Computed properties of MgLi2SnS4 (I-42m)

This crystal was built from MgCu2SnS4 (I-42m; itself a constructed crystal) by replacing Cu by Li.

Method
The geometry is from r2SCAN (VASP, 520 eV cutoff) under symmetry constraints. Single-point runs followed with the hybrid HSE06 (VASP) and RPA@r2SCAN (VASP). Values from PBEsol (VASP) follow a separate relaxation.

Computing times, on virtual CPUs of a shared Intel Xeon server
Method | k-points | One run
r2SCAN (VASP) | 6×6×6 | not given
r2SCAN (GPAW) | 6×6×6 | 4.1 min on 4 CPUs
PBEsol (VASP) | 6×6×6 | not given
mBJ (VASP) | 6×6×6 | not given
MS1 (VASP) | 6×6×6 | not given
PBEsol0 (VASP) | 3×3×3 | not given
HSE06 (VASP) | 3×3×3 | not given
RPA@r2SCAN (VASP) | n/a | not given
One run is the wall time to compute the 8-atom cell from scratch, at fixed geometry with those k-points, plus any analysis of its bands, orbitals and charges, which differs between methods. Semilocal runs correct the energies, forces and stresses of PBEsol0 (VASP) and HSE06 (VASP) for a coarse k-mesh, and a single run's time leaves them out. The RPA's time for a cell covers about twenty starts of its program, on the primitive cell and several k-meshes, which count as one run.

The formation energy's elemental references include the S8 molecule. The RPA's numerical error is about 5 meV per atom in a crystal with a clear gap and 15 in one without, or at times three times that, so it doesn't resolve smaller differences. The HSE06 k-mesh is coarse, which can put its gap about 0.1 eV off.

Structure
The crystal is tetragonal, I-42m (No. 121), with a = 5.563 Å, c = 11.360 Å. Its sites are Mg 2a (0, 0, 0); S 8i (0.254, 0.254, 0.1260); Li 4d (0, 1/2, 1/4); Sn 2b (0, 0, 1/2). Li has 4 S at 2.42 Å; Mg has 4 S at 2.46 Å; Sn has 4 S at 2.41 Å.

Properties
Band gap (eV): r2SCAN gives 2.76, HSE06 gives 3.39, PBEsol gives 2.20
Formation energy (eV/atom): r2SCAN gives −1.233, PBEsol gives −1.053, RPA@r2SCAN gives −1.329
Volume per atom (Å³): r2SCAN gives 21.97, PBEsol gives 21.72
Harmonic-mean electron mass (m_e): r2SCAN gives 0.372, HSE06 gives 0.344, PBEsol gives 0.319
Harmonic-mean hole mass (m_e): HSE06 gives 0.76

In r2SCAN the gap is direct; the valence edge is mainly S p; the conduction edge is mainly S p, Sn s and S s.

Stability
At 0 K, the machine-learned potential PET-OMAD-S finds no imaginary vibration in a supercell of 64 atoms.